Relaxed structures from a DFT study of atomic O adsorbed on Rh(111) precovered with 4.0 C per nm²

They can include metastable forms and reference structures, such as a clean host or a free molecule. Learned potentials proposed many of the starting structures, and made any amorphous part.

A slab (C4ORh64), relaxed in rev-vdW-DF2 with the first 32 atoms held:
69
Lattice="10.7803 0 0 -5.3901 9.336 0 0 0 20" pbc="T T F"
Rh 0 1.556 6
Rh 2.695 1.556 6
Rh 5.39 1.556 6
Rh 8.085 1.556 6
Rh -1.347 3.89 6
Rh 1.347 3.89 6
Rh 4.043 3.89 6
Rh 6.738 3.89 6
Rh -2.695 6.224 6
Rh 0 6.224 6
Rh 2.695 6.224 6
Rh 5.39 6.224 6
Rh -4.043 8.558 6
Rh -1.348 8.558 6
Rh 1.348 8.558 6
Rh 4.043 8.558 6
Rh 1.347 0.778 8.2
Rh 4.043 0.778 8.2
Rh 6.738 0.778 8.2
Rh 9.433 0.778 8.2
Rh 0 3.112 8.2
Rh 2.695 3.112 8.2
Rh 5.39 3.112 8.2
Rh 8.085 3.112 8.2
Rh -1.347 5.446 8.2
Rh 1.347 5.446 8.2
Rh 4.043 5.446 8.2
Rh 6.738 5.446 8.2
Rh -2.695 7.78 8.2
Rh 0 7.78 8.2
Rh 2.695 7.78 8.2
Rh 5.39 7.78 8.2
Rh 8.077 0.005 10.347
Rh 8.084 4.667 10.348
Rh 0 0.014 10.38
Rh 2.7 0.005 10.365
Rh 5.377 0.016 10.385
Rh 1.36 2.336 10.406
Rh 4.039 2.327 10.354
Rh 6.742 2.335 10.375
Rh 9.433 2.325 10.367
Rh -0.006 4.67 10.353
Rh 2.691 4.662 10.352
Rh 5.401 4.668 10.368
Rh -4.035 6.999 10.371
Rh -1.341 6.988 10.388
Rh 1.35 7.013 10.358
Rh 4.029 7.001 10.38
Rh 0.011 1.605 12.539
Rh 5.332 6.253 12.546
Rh 5.43 1.557 12.598
Rh 8.103 1.589 12.603
Rh -1.308 3.848 12.604
Rh 1.306 3.911 12.61
Rh 6.695 3.885 12.604
Rh 4.061 3.983 12.587
Rh 0.042 6.245 12.607
Rh 2.693 6.199 12.614
Rh -2.691 6.265 12.6
Rh -4.127 8.508 12.599
Rh -1.304 8.49 12.614
Rh 4.07 8.52 12.607
Rh 1.307 8.556 12.621
Rh 2.671 1.577 12.729
C 8.089 0.011 13.628
C 4.157 2.456 13.637
C -2.691 4.665 13.595
C -2.731 9.194 13.625
O 1.348 5.446 13.883

A slab (C4ORh64), relaxed in rev-vdW-DF2 with the first 32 atoms held:
69
Lattice="10.7803 0 0 -5.3901 9.336 0 0 0 20" pbc="T T F"
Rh 0 1.556 6
Rh 2.695 1.556 6
Rh 5.39 1.556 6
Rh 8.085 1.556 6
Rh -1.347 3.89 6
Rh 1.347 3.89 6
Rh 4.043 3.89 6
Rh 6.738 3.89 6
Rh -2.695 6.224 6
Rh 0 6.224 6
Rh 2.695 6.224 6
Rh 5.39 6.224 6
Rh -4.043 8.558 6
Rh -1.348 8.558 6
Rh 1.348 8.558 6
Rh 4.043 8.558 6
Rh 1.347 0.778 8.2
Rh 4.043 0.778 8.2
Rh 6.738 0.778 8.2
Rh 9.433 0.778 8.2
Rh 0 3.112 8.2
Rh 2.695 3.112 8.2
Rh 5.39 3.112 8.2
Rh 8.085 3.112 8.2
Rh -1.347 5.446 8.2
Rh 1.347 5.446 8.2
Rh 4.043 5.446 8.2
Rh 6.738 5.446 8.2
Rh -2.695 7.78 8.2
Rh 0 7.78 8.2
Rh 2.695 7.78 8.2
Rh 5.39 7.78 8.2
Rh 8.076 0.006 10.344
Rh 2.695 4.667 10.349
Rh -0.001 0.011 10.379
Rh 5.384 0.005 10.368
Rh 1.344 2.34 10.38
Rh 4.043 2.323 10.361
Rh 6.738 2.334 10.387
Rh 9.428 2.33 10.362
Rh -0.01 4.675 10.359
Rh 5.393 4.669 10.381
Rh 8.072 4.666 10.359
Rh -4.034 6.995 10.373
Rh -1.34 6.99 10.394
Rh 1.352 7.011 10.357
Rh 4.032 7 10.376
Rh -2.693 9.333 10.354
Rh 0.016 1.617 12.524
Rh 5.338 6.283 12.536
Rh 2.667 1.635 12.596
Rh 8.133 1.584 12.593
Rh -1.303 3.862 12.603
Rh 1.346 3.904 12.619
Rh 2.715 6.189 12.605
Rh -2.684 6.277 12.599
Rh 0.05 6.252 12.607
Rh -4.103 8.533 12.61
Rh -1.293 8.533 12.608
Rh 4.082 8.522 12.605
Rh 1.306 8.562 12.605
Rh 5.392 1.541 12.655
Rh 4.037 3.924 12.658
Rh 6.72 3.901 12.766
C 2.685 0.032 13.575
C 8.09 0.016 13.613
C -2.585 4.737 13.655
C 5.271 3.035 13.756
O 1.369 5.451 13.878

A slab (C4ORh64), relaxed in rev-vdW-DF2 with the first 32 atoms held:
69
Lattice="10.7803 0 0 -5.3901 9.336 0 0 0 20" pbc="T T F"
Rh 0 1.556 6
Rh 2.695 1.556 6
Rh 5.39 1.556 6
Rh 8.085 1.556 6
Rh -1.347 3.89 6
Rh 1.347 3.89 6
Rh 4.043 3.89 6
Rh 6.738 3.89 6
Rh -2.695 6.224 6
Rh 0 6.224 6
Rh 2.695 6.224 6
Rh 5.39 6.224 6
Rh -4.043 8.558 6
Rh -1.348 8.558 6
Rh 1.348 8.558 6
Rh 4.043 8.558 6
Rh 1.347 0.778 8.2
Rh 4.043 0.778 8.2
Rh 6.738 0.778 8.2
Rh 9.433 0.778 8.2
Rh 0 3.112 8.2
Rh 2.695 3.112 8.2
Rh 5.39 3.112 8.2
Rh 8.085 3.112 8.2
Rh -1.347 5.446 8.2
Rh 1.347 5.446 8.2
Rh 4.043 5.446 8.2
Rh 6.738 5.446 8.2
Rh -2.695 7.78 8.2
Rh 0 7.78 8.2
Rh 2.695 7.78 8.2
Rh 5.39 7.78 8.2
Rh 9.424 2.33 10.349
Rh 6.728 7 10.349
Rh 1.343 2.33 10.367
Rh 4.026 2.325 10.377
Rh 6.735 2.328 10.365
Rh 0.001 4.662 10.363
Rh 2.686 4.681 10.378
Rh 5.386 4.667 10.366
Rh 8.068 4.66 10.383
Rh -1.348 7 10.365
Rh 1.34 6.999 10.393
Rh 4.043 6.997 10.367
Rh -2.697 9.326 10.37
Rh 0.006 9.325 10.379
Rh 2.696 9.335 10.366
Rh 5.369 9.324 10.394
Rh 2.654 1.535 12.535
Rh 6.697 3.87 12.531
Rh -0.066 6.189 12.532
Rh 0.035 1.521 12.612
Rh 5.373 1.621 12.612
Rh 8.034 1.568 12.598
Rh 1.29 3.857 12.597
Rh 4.084 3.853 12.611
Rh -1.361 3.951 12.622
Rh -2.652 6.194 12.622
Rh 5.375 6.176 12.601
Rh -1.4 8.527 12.6
Rh -4.059 8.615 12.615
Rh 4.028 8.554 12.579
Rh 2.686 6.247 12.744
Rh 1.359 8.547 12.742
C 5.276 0.052 13.643
C 9.416 2.334 13.608
C 2.67 4.554 13.638
C 6.723 6.999 13.611
O 2.797 7.847 13.939
